Relaxed crystal structures

YbAgGa2 (Pnma), relaxed in r2SCAN:
{"group": "Pnma", "cell": {"a": 6.952, "b": 4.304, "c": 10.243}, "sites": [["Yb", "4c", 0.2186, 0.25, 0.1721], ["Ag", "4c", 0.4609, 0.25, 0.9018], ["Ga", "4c", 0.0777, 0.25, 0.8494], ["Ga", "4c", 0.2963, 0.25, 0.4638]]}

YbRhGaGe (Pnma), relaxed in r2SCAN:
{"group": "Pnma", "cell": {"a": 6.578, "b": 4.248, "c": 10.217}, "sites": [["Yb", "4c", 0.2601, 0.25, 0.1715], ["Ge", "4c", 0.4382, 0.25, 0.8749], ["Ga", "4c", 0.0472, 0.25, 0.8979], ["Rh", "4c", 0.2337, 0.25, 0.4556]]}

YbPtGaAl (Pnma), relaxed in r2SCAN:
{"group": "Pnma", "cell": {"a": 6.952, "b": 4.26, "c": 10.06}, "sites": [["Yb", "4c", 0.2342, 0.25, 0.1767], ["Al", "4c", 0.4466, 0.25, 0.9026], ["Ga", "4c", 0.0578, 0.25, 0.8805], ["Pt", "4c", 0.2512, 0.25, 0.4608]]}

EuRhGaGe (Pnma), relaxed in r2SCAN:
{"group": "Pnma", "cell": {"a": 6.845, "b": 4.184, "c": 11.053}, "sites": [["Eu", "4c", 0.2592, 0.25, 0.1876], ["Ge", "4c", 0.4366, 0.25, 0.8974], ["Ga", "4c", 0.0512, 0.25, 0.9178], ["Rh", "4c", 0.2353, 0.25, 0.4638]]}

SrRhGaGe (Pnma), no spin, relaxed in r2SCAN:
{"group": "Pnma", "cell": {"a": 7.051, "b": 4.176, "c": 11.454}, "sites": [["Sr", "4c", 0.2599, 0.25, 0.193], ["Ge", "4c", 0.436, 0.25, 0.9098], ["Ga", "4c", 0.0542, 0.25, 0.9286], ["Rh", "4c", 0.2378, 0.25, 0.466]]}

YbPtZnGa (Pnma), relaxed in r2SCAN:
{"group": "Pnma", "cell": {"a": 6.948, "b": 4.287, "c": 9.83}, "sites": [["Yb", "4c", 0.2433, 0.25, 0.171], ["Zn", "4c", 0.4492, 0.25, 0.8933], ["Ga", "4c", 0.0634, 0.25, 0.8771], ["Pt", "4c", 0.2628, 0.25, 0.4601]]}

YbIrGaGe (Pnma), relaxed in r2SCAN:
{"group": "Pnma", "cell": {"a": 6.726, "b": 4.199, "c": 10.253}, "sites": [["Yb", "4c", 0.26, 0.25, 0.1731], ["Ge", "4c", 0.4419, 0.25, 0.8819], ["Ga", "4c", 0.0465, 0.25, 0.899], ["Ir", "4c", 0.2378, 0.25, 0.4567]]}

YbPtInGa (Pnma), relaxed in r2SCAN:
{"group": "Pnma", "cell": {"a": 7.293, "b": 4.365, "c": 10.201}, "sites": [["Yb", "4c", 0.2823, 0.25, 0.173], ["Ga", "4c", 0.4383, 0.25, 0.8876], ["In", "4c", 0.0424, 0.25, 0.8892], ["Pt", "4c", 0.2265, 0.25, 0.458]]}

YbPdInGa (Pnma), relaxed in r2SCAN:
{"group": "Pnma", "cell": {"a": 7.233, "b": 4.433, "c": 10.13}, "sites": [["Yb", "4c", 0.2839, 0.25, 0.1726], ["Ga", "4c", 0.4347, 0.25, 0.8825], ["In", "4c", 0.0431, 0.25, 0.8916], ["Pd", "4c", 0.2226, 0.25, 0.4573]]}

YbNiInGa (Pnma), relaxed in r2SCAN:
{"group": "Pnma", "cell": {"a": 7.123, "b": 4.161, "c": 10.177}, "sites": [["Yb", "4c", 0.2728, 0.25, 0.1841], ["Ga", "4c", 0.4414, 0.25, 0.9002], ["In", "4c", 0.0468, 0.25, 0.8964], ["Ni", "4c", 0.2264, 0.25, 0.4645]]}

YbPtInGa (Cmc21), relaxed in r2SCAN:
{"group": "Cmc2_1", "cell": {"a": 4.364, "b": 10.249, "c": 7.269}, "sites": [["Yb", "4a", 0, 0.4214, 0.25], ["Pt", "4a", 0, 0.7088, 0.2757], ["Ga", "4a", 0, 0.1524, 0.4676], ["In", "4a", 0, 0.1254, 0.0704]]}

YbPtInGa (Pnma), relaxed in r2SCAN:
{"group": "Pnma", "cell": {"a": 7.46, "b": 4.275, "c": 10.323}, "sites": [["Yb", "4c", 0.2903, 0.25, 0.1864], ["Pt", "4c", 0.4077, 0.25, 0.8511], ["In", "4c", 0.0369, 0.25, 0.9004], ["Ga", "4c", 0.1534, 0.25, 0.4725]]}

YbAgInGa (Pnma), no spin, relaxed in r2SCAN:
{"group": "Pnma", "cell": {"a": 7.274, "b": 4.461, "c": 10.56}, "sites": [["Yb", "4c", 0.2446, 0.25, 0.1684], ["Ag", "4c", 0.4539, 0.25, 0.9016], ["In", "4c", 0.0626, 0.25, 0.8579], ["Ga", "4c", 0.265, 0.25, 0.4632]]}
